Relaxed structures from a DFT study of these cases:
- tetrakis(ethylmethylamido)hafnium adsorbed on a full inhibitor layer of butylphosphonic acid (bound by BuPO3H2 + OH* → PC4H10O3* + H2O; 3.4 per nm²) on amorphous SiO2 with 4.1 OH per nm²
- the reaction [C4H9O3P]H* + Hf(NEtMe)4 → [C4H9O3P]Hf(NEtMe)3* + HNEtMe (Hf(NEtMe)4 = tetrakis(ethylmethylamido)hafnium) at a full inhibitor layer of butylphosphonic acid (bound by BuPO3H2 + OH* → PC4H10O3* + H2O; 3.4 per nm²) on amorphous SiO2 with 4.1 OH per nm²
- the reaction O-H* + Hf(NEtMe)4 → O-Hf(NEtMe)3* + HNEtMe (Hf(NEtMe)4 = tetrakis(ethylmethylamido)hafnium) at a full inhibitor layer of butylphosphonic acid (bound by BuPO3H2 + OH* → PC4H10O3* + H2O; 3.4 per nm²) on amorphous SiO2 with 4.1 OH per nm²
- tetrakis(ethylmethylamido)hafnium adsorbed on a full inhibitor layer of butylphosphonic acid (bound by BuPO3H2 + OH* → PC4H10O3* + H2O; 3.4 per nm²), less one molecule per cell, on amorphous SiO2 with 4.1 OH per nm²
- the reaction O-H* + Hf(NEtMe)4 → O-Hf(NEtMe)3* + HNEtMe (Hf(NEtMe)4 = tetrakis(ethylmethylamido)hafnium) at a full inhibitor layer of butylphosphonic acid (bound by BuPO3H2 + OH* → PC4H10O3* + H2O; 3.4 per nm²), less one molecule per cell, on amorphous SiO2 with 4.1 OH per nm²
- the reaction [C4H9O3P]H* + Hf(NEtMe)4 → [C4H9O3P]Hf(NEtMe)3* + HNEtMe (Hf(NEtMe)4 = tetrakis(ethylmethylamido)hafnium) at a full inhibitor layer of butylphosphonic acid (bound by BuPO3H2 + OH* → PC4H10O3* + H2O; 3.4 per nm²), less one molecule per cell, on amorphous SiO2 with 4.1 OH per nm²

They can include metastable forms and reference structures, such as a clean host or a free molecule. Learned potentials proposed many of the starting structures, and made any amorphous part.

A slab (C28H80HfN4O68P4Si29), relaxed in r2SCAN+rVV10 with the first 34 atoms held:
214
Lattice="12.0481 0 0 -0.1842 12.0409 0 0 0 32.5" pbc="T T F"
H 6.495 8.504 6
H 1.397 2.37 6.221
H 5.891 4.253 6.189
H 11.44 11.547 6.236
O 0.269 11.591 6.618
O 0.771 2.226 6.933
O 8.161 3.645 7.092
H 10.633 4.226 7.212
Si 6.606 3.958 7.436
Si 6.571 8.685 7.449
Si 0.771 0.764 7.654
O 7.192 10.182 7.744
H 2.94 4.14 7.884
Si 9.444 3.98 8.027
O 5.941 2.668 8.148
O 7.549 7.546 8.092
O 5.076 8.57 8.086
O 2.237 0.405 8.21
O 6.488 5.182 8.481
O 9.145 0.083 8.704
O 11.695 0.874 8.784
O 9.067 5.368 8.81
O 3.884 10.753 8.875
O 9.703 2.679 8.951
Si 7.654 6.183 8.968
Si 7.948 10.878 9.001
Si 3.326 0.06 9.347
Si 10.2 1.178 9.301
Si 4.285 9.267 9.312
O 8.806 9.659 9.647
O 2.968 8.441 9.835
O 6.863 11.426 10.101
O 5.329 9.28 10.562
O 2.308 11.819 10.685
Si 2.991 4.318 9.333
O 2.987 5.909 9.498
O 4.472 1.167 9.665
Si 5.348 2.529 9.66
O 4.358 3.751 9.982
O 1.772 3.641 10.159
O 7.301 6.478 10.508
Si 2.84 7.042 10.612
O 6.514 2.691 10.798
O 10.322 1.085 10.903
Si 9.223 9.478 11.2
O 1.407 6.831 11.353
O 10.726 9.996 11.381
O 11.722 3.264 11.556
O 4.126 7.057 11.611
Si 1.286 3.343 11.678
O 9.024 7.971 11.733
Si 7.113 11.46 11.726
O 9.05 3.162 11.786
Si 10.459 2.34 11.929
Si 7.685 7.077 11.949
Si 4.989 8.411 11.931
O 7.881 0.88 12.023
Si 7.601 2.453 11.972
Si 2.016 0.346 12.115
O 8.254 10.399 12.089
O 2.006 1.974 12.194
O 0.306 11.918 12.25
O 6.427 7.949 12.528
Si 11.511 10.616 12.641
O 1.633 4.599 12.673
Si 1.123 6.138 12.802
O 5.95 11.206 12.825
O 4.002 9.277 12.879
O 8.043 5.869 12.952
O 0.484 9.423 13.032
O 2.732 11.652 13.238
O 10.769 1.766 13.399
O 11.639 6.194 13.383
O 7.1 2.808 13.496
H 5.717 4.281 13.53
O 5.368 5.159 13.764
O 1.874 7.171 13.83
O 10.49 11.145 13.8
Si 3.365 10.333 13.936
Si 1.136 8.577 14.243
Si 10.301 0.581 14.385
Si 8.512 5.701 14.485
Si 5.962 11.276 14.49
O 8.74 0.861 14.635
H 4.223 7.214 14.622
O 9.32 4.315 14.656
Si 7.435 1.802 14.767
Si 11.133 6.779 14.833
O 9.527 6.933 14.844
O 6.188 0.806 14.899
O 2.268 9.541 14.853
O 4.497 10.781 14.964
O 7.097 10.376 15.144
O 11.908 8.175 15.169
P 5.613 5.478 15.295
O 7.177 5.785 15.437
H 9.669 4.039 15.522
C 4.742 7.022 15.565
H 5.465 7.83 15.71
O 11.035 0.719 15.818
O 1.368 1.565 15.831
H 1.308 3.018 15.877
O 1.211 4.056 15.963
O 7.583 2.692 16.12
O 11.549 5.839 16.077
O 5.175 4.376 16.173
H 9.448 10.124 16.217
H 7.267 10.375 16.155
H 0.035 10.503 16.416
H 2.956 7.73 16.481
H 7.558 8.33 16.512
P 0.351 0.802 16.613
H 1.689 11.055 16.646
H 3.198 5.998 16.67
C 3.706 6.967 16.702
P 0.042 4.582 16.829
O 10.959 3.619 17.045
C 0.667 11.172 17.009
H 5.339 3.175 17.113
C 9.246 10.455 17.249
H 9.303 11.542 17.263
H 9.823 7.885 17.44
H 4.837 10.627 17.549
H 4.047 0.055 17.63
P 7.189 2.256 17.602
C 7.754 8.574 17.568
O 5.641 2.398 17.683
N 7.925 10.029 17.706
H 11.474 2.31 17.762
H 8.652 6.639 17.84
O 7.656 0.872 17.892
H 10.06 10.062 17.873
O 11.967 1.452 17.968
H 6.106 6.09 18.038
C 8.917 7.686 18.014
H 7.77 4.471 18.05
H 1.298 6.138 18.071
C 4.253 7.234 18.102
H 4.747 8.212 18.112
H 6.866 8.293 18.137
H 0.105 8.719 18.134
H 1.827 9.05 18.175
C 4.274 11.271 18.235
C 0.702 5.261 18.346
H 2.382 3.923 18.541
C 0.589 10.781 18.486
H 9.019 3.36 18.595
C 7.939 3.533 18.59
H 4.721 5.187 18.642
C 5.197 6.169 18.641
H 3.429 10.667 18.605
C 0.876 9.294 18.665
H 3.402 7.335 18.784
H 11.895 5.625 18.928
H 11.652 11.02 18.893
H 9.148 7.802 19.072
H 1.305 11.377 19.058
C 1.546 4.275 19.157
H 9.852 0.781 19.287
Hf 7.07 11.179 19.336
N 5.128 11.76 19.29
H 0.955 3.387 19.407
H 4.135 1.423 19.549
H 5.51 6.405 19.66
H 6.305 3.874 19.946
C 7.369 3.628 20.005
C 0.924 8.881 20.128
C 4.673 0.685 20.164
H 2.663 5.796 20.189
H 1.088 7.807 20.237
H 9.392 9.498 20.243
H 8.117 5.624 20.253
C 9.641 0.909 20.353
C 2.08 4.903 20.44
H 4.563 9.642 20.438
H 9.526 1.998 20.513
H 7.438 2.654 20.5
H -0.012 9.128 20.636
N 6.662 9.565 20.6
N 8.401 0.221 20.662
H 5.452 1.247 20.696
H 3.799 3.601 20.655
H 7.576 7.681 20.741
H 1.733 9.393 20.655
H 2.74 11.548 20.722
H 11.757 0.974 20.778
C 8.094 4.689 20.824
H 5.209 8.032 20.803
H 9.139 4.387 20.958
C 5.338 9.111 20.986
H 1.238 5.247 21.05
H 10.847 11.428 21.059
C 3.716 0.091 21.197
C 10.867 0.462 21.152
C 2.94 3.937 21.241
C 7.625 8.674 21.225
C 9.064 9.164 21.232
H 2.367 3.05 21.523
H 9.73 8.354 21.544
H 3.237 0.886 21.773
H 9.192 9.999 21.918
H 4.062 11.479 21.891
C 8.002 0.358 22.045
H 6.414 5.287 22.053
H 5.157 9.257 22.065
H 10.767 0.697 22.213
H 3.317 4.399 22.154
C 7.44 4.928 22.176
H 6.839 11.94 22.207
H 7.928 1.419 22.344
H 7.331 8.49 22.273
H 7.401 4.006 22.762
H 7.983 5.675 22.758
H 8.513 11.921 22.751

A slab (C28H80HfN4O68P4Si29), relaxed in r2SCAN+rVV10 with the first 34 atoms held:
214
Lattice="12.0481 0 0 -0.1842 12.0409 0 0 0 32.5" pbc="T T F"
H 6.495 8.504 6
H 1.397 2.37 6.221
H 5.891 4.253 6.189
H 11.44 11.547 6.236
O 0.269 11.591 6.618
O 0.771 2.226 6.933
O 8.161 3.645 7.092
H 10.633 4.226 7.212
Si 6.606 3.958 7.436
Si 6.571 8.685 7.449
Si 0.771 0.764 7.654
O 7.192 10.182 7.744
H 2.94 4.14 7.884
Si 9.444 3.98 8.027
O 5.941 2.668 8.148
O 7.549 7.546 8.092
O 5.076 8.57 8.086
O 2.237 0.405 8.21
O 6.488 5.182 8.481
O 9.145 0.083 8.704
O 11.695 0.874 8.784
O 9.067 5.368 8.81
O 3.884 10.753 8.875
O 9.703 2.679 8.951
Si 7.654 6.183 8.968
Si 7.948 10.878 9.001
Si 3.326 0.06 9.347
Si 10.2 1.178 9.301
Si 4.285 9.267 9.312
O 8.806 9.659 9.647
O 2.968 8.441 9.835
O 6.863 11.426 10.101
O 5.329 9.28 10.562
O 2.308 11.819 10.685
Si 3.004 4.312 9.331
O 3.01 5.905 9.478
O 4.469 1.165 9.66
Si 5.351 2.52 9.66
O 4.369 3.748 9.985
O 1.789 3.634 10.159
O 7.318 6.454 10.523
Si 2.853 7.033 10.593
O 6.512 2.646 10.802
O 10.316 1.086 10.901
Si 9.22 9.467 11.199
O 1.41 6.821 11.307
O 10.724 9.978 11.393
O 11.704 3.284 11.513
O 4.133 7.046 11.598
Si 1.269 3.339 11.667
O 9.024 7.962 11.733
Si 7.114 11.456 11.724
O 9.026 3.168 11.762
Si 10.443 2.363 11.901
Si 4.984 8.407 11.928
Si 7.592 2.441 11.987
Si 7.687 7.071 11.966
Si 1.996 0.321 12.119
O 7.893 0.866 12.083
O 8.237 10.378 12.081
O 1.951 1.954 12.2
O 0.303 11.856 12.29
O 6.42 7.943 12.527
O 1.612 4.598 12.664
Si 11.447 10.597 12.691
Si 1.119 6.15 12.757
O 5.925 11.197 12.789
O 3.978 9.26 12.87
O 8.06 5.915 13.023
O 0.326 9.379 13.206
O 2.723 11.641 13.247
O 11.627 6.236 13.308
O 10.758 1.806 13.37
O 7.092 2.824 13.502
H 5.765 4.257 13.71
O 1.882 7.173 13.785
O 10.362 11.186 13.755
O 5.345 5.111 13.924
Si 3.357 10.315 13.939
Si 1.122 8.528 14.322
Si 10.323 0.633 14.38
Si 5.971 11.284 14.45
Si 8.508 5.672 14.555
H 4.229 7.285 14.635
O 9.19 4.22 14.684
O 6.211 0.813 14.848
O 8.814 1.003 14.8
Si 7.434 1.848 14.8
Si 11.23 6.613 14.855
O 2.257 9.534 14.868
O 4.517 10.765 14.936
O 9.631 6.774 15.017
O 7.149 10.446 15.105
O -0.04 7.975 15.326
P 5.611 5.561 15.419
H 9.621 3.966 15.534
O 7.178 5.875 15.5
O 11.332 0.68 15.633
C 4.717 7.107 15.596
O 11.833 5.416 15.773
H 5.424 7.925 15.762
H 7.317 10.509 16.13
O 7.401 2.742 16.158
O 5.2 4.563 16.426
H 7.722 8.511 16.431
H 9.497 10.154 16.381
O 1.368 1.671 16.638
H 3.06 6.113 16.555
H 2.991 7.871 16.616
C 3.664 7.013 16.713
P 0.186 0.801 16.909
H 11.82 10.477 16.914
H 1.231 2.999 17.03
O 10.575 3.615 16.975
H 1.453 11.01 16.974
H 5.016 3.084 17.087
P 11.711 4.598 17.119
H 5.33 10.738 17.336
H 4.066 11.966 17.344
O 1.046 3.988 17.382
C 9.213 10.491 17.393
C 0.456 11.184 17.393
H 9.378 11.57 17.45
O 5.333 2.245 17.524
C 7.518 8.772 17.481
P 6.891 2.31 17.599
H 6.443 8.636 17.632
H 10.882 2.222 17.725
N 7.814 10.2 17.673
C 4.503 11.146 17.929
O 7.472 0.992 17.984
O 11.28 1.346 18.023
H 7.146 4.586 18.033
H 8.081 6.762 18.006
H 3.75 10.342 18.008
C 4.238 6.997 18.129
H 9.912 10.012 18.097
H 10.486 6.295 18.161
H 5.131 6.364 18.163
H 9.339 7.958 18.318
C 11.414 5.775 18.417
H 0.174 6.514 18.404
C 8.263 7.78 18.361
H 4.561 8.006 18.402
C 7.35 3.692 18.628
H 8.43 3.643 18.796
H 0.269 8.843 18.85
H 1.931 9.407 18.841
H 2.941 5.455 18.917
C 0.465 10.978 18.909
C 3.229 6.484 19.146
H 2.321 7.094 19.137
N 4.967 11.59 19.227
C 0.947 9.585 19.291
H 11.506 11.138 19.3
H 9.34 1.487 19.441
H 7.943 7.852 19.398
Hf 6.961 11.288 19.381
H 1.101 11.733 19.382
H 3.64 0.971 19.454
H 5.497 3.785 19.723
H 10.582 4.279 19.739
C 11.29 5.115 19.793
C 6.569 3.736 19.942
C 4.075 0.115 19.999
H 0.208 4.684 20.077
H 3.082 11.411 20.084
H 6.781 5.854 20.222
H 3.633 6.514 20.16
H 9.534 9.243 20.284
H 4.717 9.433 20.388
C 9.172 1.432 20.516
H 6.731 2.809 20.501
H 9.846 6.506 20.563
N 6.788 9.674 20.703
N 8.15 0.428 20.772
H 8.806 2.427 20.836
C 6.968 4.936 20.791
H 5.585 7.928 20.766
C 1.025 9.395 20.799
H 11.236 1.957 20.863
C 10.821 6.1 20.857
H 11.507 6.954 20.887
H 10.927 0.226 20.971
H 8.049 4.906 20.972
C 5.528 9.009 20.981
H 1.384 8.398 21.061
C 10.518 1.209 21.208
H 1.711 10.119 21.248
H 5.301 1.275 21.348
H 0.046 9.536 21.262
C 9.233 9.48 21.308
C 4.493 0.542 21.391
H 7.725 7.974 21.495
H 9.39 10.544 21.467
C 7.792 9.076 21.571
H 3.652 0.992 21.921
H 5.143 5.031 21.955
H 9.892 8.928 21.983
H 5.249 9.094 22.047
H 4.658 11.727 21.97
C 6.223 4.986 22.116
C 7.853 0.349 22.191
H 10.048 4.601 22.22
C 10.725 5.46 22.234
H 10.443 1.296 22.293
H 6.86 11.685 22.376
H 7.544 1.331 22.588
H 11.701 5.102 22.569
H 7.55 9.296 22.627
H 6.432 4.096 22.715
H 6.509 5.862 22.702
H 8.714 0.023 22.792
H 10.352 6.166 22.977

A slab (C16H48O68P4Si29), relaxed in r2SCAN+rVV10 with the first 34 atoms held:
165
Lattice="12.0481 0 0 -0.1842 12.0409 0 0 0 30" pbc="T T F"
H 6.495 8.504 6
H 1.397 2.37 6.221
H 5.891 4.253 6.189
H 11.44 11.547 6.236
O 0.269 11.591 6.618
O 0.771 2.226 6.933
O 8.161 3.645 7.092
H 10.633 4.226 7.212
Si 6.606 3.958 7.436
Si 6.571 8.685 7.449
Si 0.771 0.764 7.654
O 7.192 10.182 7.744
H 2.94 4.14 7.884
Si 9.444 3.98 8.027
O 5.941 2.668 8.148
O 7.549 7.546 8.092
O 5.076 8.57 8.086
O 2.237 0.405 8.21
O 6.488 5.182 8.481
O 9.145 0.083 8.704
O 11.695 0.874 8.784
O 9.067 5.368 8.81
O 3.884 10.753 8.875
O 9.703 2.679 8.951
Si 7.654 6.183 8.968
Si 7.948 10.878 9.001
Si 3.326 0.06 9.346
Si 10.2 1.178 9.301
Si 4.285 9.267 9.312
O 8.806 9.659 9.647
O 2.968 8.441 9.835
O 6.863 11.426 10.101
O 5.329 9.28 10.562
O 2.308 11.819 10.685
Si 2.994 4.311 9.329
O 3.023 5.905 9.46
O 4.475 1.162 9.664
Si 5.349 2.526 9.659
O 4.353 3.741 9.985
O 1.772 3.647 10.163
O 7.322 6.46 10.524
Si 2.866 7.027 10.58
O 6.52 2.692 10.783
O 10.302 1.075 10.907
Si 9.227 9.475 11.2
O 1.424 6.814 11.286
O 10.736 9.974 11.386
O 11.711 3.247 11.547
O 4.145 7.038 11.588
Si 1.275 3.335 11.677
O 9.01 7.976 11.75
Si 7.108 11.454 11.719
O 9.038 3.151 11.794
Si 10.447 2.332 11.934
Si 4.977 8.409 11.926
Si 7.575 2.471 11.986
Si 7.676 7.077 11.971
Si 2.006 0.327 12.12
O 7.812 0.886 12.079
O 8.271 10.419 12.078
O 1.983 1.958 12.195
O 0.306 11.878 12.285
O 6.412 7.955 12.531
O 1.614 4.6 12.665
Si 1.128 6.152 12.736
Si 11.467 10.602 12.676
O 5.928 11.106 12.774
O 3.955 9.246 12.867
O 8.006 5.914 13.039
O 11.624 6.271 13.238
O 0.381 9.395 13.154
O 2.727 11.637 13.25
O 10.758 1.77 13.41
O 7.078 2.878 13.496
O 1.889 7.168 13.773
O 10.394 11.165 13.766
Si 3.348 10.303 13.94
H 5.793 4.175 14.092
Si 1.134 8.531 14.29
Si 10.26 0.594 14.392
O 5.282 4.958 14.371
Si 5.929 11.294 14.419
Si 8.483 5.739 14.574
O 6.113 0.839 14.69
O 8.718 0.944 14.682
Si 7.371 1.836 14.75
O 9.124 4.275 14.775
Si 11.215 6.661 14.774
H 4.316 7.257 14.804
O 9.627 6.851 14.931
O 2.254 9.529 14.875
O 4.512 10.733 14.947
O 7.141 10.509 15.135
O -0.052 8.008 15.273
H 9.526 4.072 15.649
O 7.224 6.048 15.569
O 11.793 5.446 15.685
O 11.046 0.596 15.806
P 5.703 5.611 15.751
C 4.731 7.12 15.806
H 5.403 7.962 15.999
H 7.335 10.889 16.009
O 1.009 2.104 16.117
O 7.333 2.626 16.165
H 1.094 11.119 16.419
H 2.884 7.835 16.629
P 0.132 1.094 16.777
H 3.09 6.096 16.786
H 1.142 3.346 16.895
O 5.523 4.761 16.945
C 3.615 7.054 16.858
P 11.678 4.856 17.144
O 10.51 3.91 17.182
C 0.817 11.681 17.317
H 5.261 3.234 17.43
O 1.006 4.221 17.443
O 7.1 0.412 17.459
H 2.928 0.591 17.517
P 6.882 1.871 17.524
O 5.376 2.275 17.691
H 10.986 2.497 17.837
H 3.04 10.153 17.75
H 0.12 11.059 17.887
O 11.424 1.619 18.046
H 10.603 6.779 17.961
H 0.309 6.893 18.123
C 2.068 12.029 18.129
C 11.5 6.228 18.266
C 4.117 7.259 18.283
H 4.571 8.254 18.358
H 4.902 6.532 18.497
H 8.88 2.542 18.571
H 7.654 3.804 18.618
C 2.794 10.781 18.616
C 7.824 2.733 18.773
H 4.784 11.632 18.75
H 1.973 0.606 18.989
H 2.201 7.843 19.113
H 2.115 10.193 19.244
H 2.559 6.117 19.258
C 2.997 7.117 19.304
C 4.063 11.116 19.387
C 11.384 5.776 19.723
H 10.538 5.087 19.821
H 4.543 10.215 19.775
H 0.232 5.213 20.001
C 7.46 2.313 20.195
H 3.841 11.766 20.237
H 7.612 1.234 20.307
H 3.354 7.283 20.322
H 6.396 2.498 20.375
H 10.31 7.517 20.38
H 0.002 7.632 20.574
C 11.199 6.95 20.676
H 9.354 2.869 21.043
H 8.144 4.136 21.102
C 8.292 3.058 21.234
C 11.067 6.497 22.124
H 10.215 5.824 22.244
H -0.087 5.961 22.45
C 7.942 2.658 22.66
H 8.102 1.589 22.815
H 10.921 7.344 22.796
H 6.892 2.87 22.878
H 8.549 3.196 23.389

A slab (C16H48O68P4Si29), relaxed in r2SCAN+rVV10 with the first 34 atoms held:
165
Lattice="12.0481 0 0 -0.1842 12.0409 0 0 0 30" pbc="T T F"
H 6.495 8.504 6
H 1.397 2.37 6.221
H 5.891 4.253 6.189
H 11.44 11.547 6.236
O 0.269 11.591 6.618
O 0.771 2.226 6.933
O 8.161 3.645 7.092
H 10.633 4.226 7.212
Si 6.606 3.958 7.436
Si 6.571 8.685 7.449
Si 0.771 0.764 7.654
O 7.192 10.182 7.744
H 2.94 4.14 7.884
Si 9.444 3.98 8.027
O 5.941 2.668 8.148
O 7.549 7.546 8.092
O 5.076 8.57 8.086
O 2.237 0.405 8.21
O 6.488 5.182 8.481
O 9.145 0.083 8.704
O 11.695 0.874 8.784
O 9.067 5.368 8.81
O 3.884 10.753 8.875
O 9.703 2.679 8.951
Si 7.654 6.183 8.968
Si 7.948 10.878 9.001
Si 3.326 0.06 9.346
Si 10.2 1.178 9.301
Si 4.285 9.267 9.312
O 8.806 9.659 9.647
O 2.968 8.441 9.835
O 6.863 11.426 10.101
O 5.329 9.28 10.562
O 2.308 11.819 10.685
Si 2.974 4.3 9.328
O 2.984 5.894 9.469
Si 5.34 2.535 9.65
O 4.477 1.164 9.667
O 4.339 3.743 9.984
O 1.757 3.603 10.143
O 7.34 6.454 10.531
Si 2.855 7.028 10.579
O 6.537 2.743 10.735
O 10.308 1.08 10.91
Si 9.228 9.494 11.206
O 1.411 6.834 11.294
O 10.734 9.992 11.419
O 11.73 3.234 11.596
O 4.143 7.032 11.577
Si 1.298 3.315 11.677
Si 7.103 11.471 11.717
O 9.056 3.157 11.794
O 9.013 7.994 11.758
Si 7.578 2.503 11.939
Si 4.977 8.4 11.923
O 7.784 0.918 12.025
Si 10.456 2.321 11.956
Si 7.691 7.08 11.974
Si 2.014 0.314 12.13
O 8.279 10.449 12.082
O 2.007 1.946 12.208
O 0.31 11.878 12.296
O 6.417 7.948 12.523
O 1.684 4.598 12.619
Si 1.16 6.13 12.733
Si 11.474 10.61 12.711
O 5.942 11.129 12.793
O 3.973 9.238 12.875
O 8.036 5.932 13.057
O 0.386 9.395 13.178
O 2.742 11.612 13.239
O 11.67 6.185 13.288
O 10.742 1.744 13.435
O 7.028 2.927 13.427
O 1.92 7.152 13.765
O 10.42 11.168 13.833
H 5.848 4.251 13.982
Si 3.356 10.292 13.951
O 5.336 5.02 14.299
Si 1.162 8.513 14.286
Si 10.163 0.592 14.407
Si 5.91 11.346 14.433
O 8.604 0.957 14.545
O 9.276 4.218 14.633
Si 8.567 5.674 14.56
O 6.021 0.9 14.676
Si 7.291 1.882 14.678
Si 11.283 6.595 14.826
O 2.281 9.497 14.887
O 9.691 6.78 14.97
H 5.662 7.898 15.002
O 4.519 10.728 14.953
H 4.078 7.135 15.081
O 7.133 10.629 15.202
O -0.009 7.969 15.269
O 1.099 3.401 15.457
H 9.633 3.939 15.489
H 1.16 2.382 15.601
O 7.337 5.822 15.621
C 5.02 7.268 15.624
P 5.753 5.639 15.691
O 11.853 5.472 15.83
O 10.689 0.678 15.942
O 1.149 0.891 15.876
H 7.32 11.084 16.045
O 7.324 2.736 16.055
H 11.864 10.192 16.2
P 0.371 4.21 16.562
P 0.006 0.426 16.717
H 4.23 8.847 16.815
O 5.351 4.875 16.892
C 4.779 7.918 16.986
H 2.367 5.345 17.124
H 6.755 8.753 17.102
C -0.138 10.74 17.143
O 11.285 3.498 17.227
O 7.254 0.547 17.405
H 10.795 8.251 17.403
P 7.094 2.013 17.488
H 5.47 3.408 17.538
H 4.135 7.271 17.59
H 0.845 10.537 17.581
H 9.81 10.542 17.61
C 1.581 4.853 17.708
C 6.053 8.232 17.762
H 11.609 2.138 17.884
O 5.658 2.486 17.891
H 9.26 2.738 18.019
H 2.699 3.023 18.002
O 11.849 1.17 18.072
H 6.54 7.297 18.063
C 10.774 10.291 18.067
H 1.078 5.621 18.306
C 10.829 8.793 18.351
C 8.29 2.853 18.511
H 8.046 3.921 18.486
C 2.182 3.772 18.612
H 5.35 10.057 18.688
H 8.726 8.502 18.76
H 11.795 8.551 18.811
C 5.76 9.089 18.986
H 10.826 10.849 19.006
H 1.378 3.247 19.139
H 3.981 4.84 19.095
C 9.689 8.326 19.243
H 9.763 7.258 19.455
C 3.154 4.361 19.63
H 5.033 8.6 19.64
H 6.66 9.281 19.572
H 8.562 1.258 19.929
C 8.36 2.334 19.945
H 4.212 2.518 20.048
H 10.409 2.903 20.231
H 2.643 5.152 20.191
H 9.685 8.856 20.198
H 7.392 2.465 20.44
C 3.688 3.307 20.591
C 9.451 3.045 20.742
H 9.258 4.124 20.736
H 2.875 2.846 21.157
H 4.388 3.743 21.308
H 9.749 1.471 22.202
C 9.549 2.545 22.176
H 8.616 2.72 22.718
H 10.351 3.047 22.721
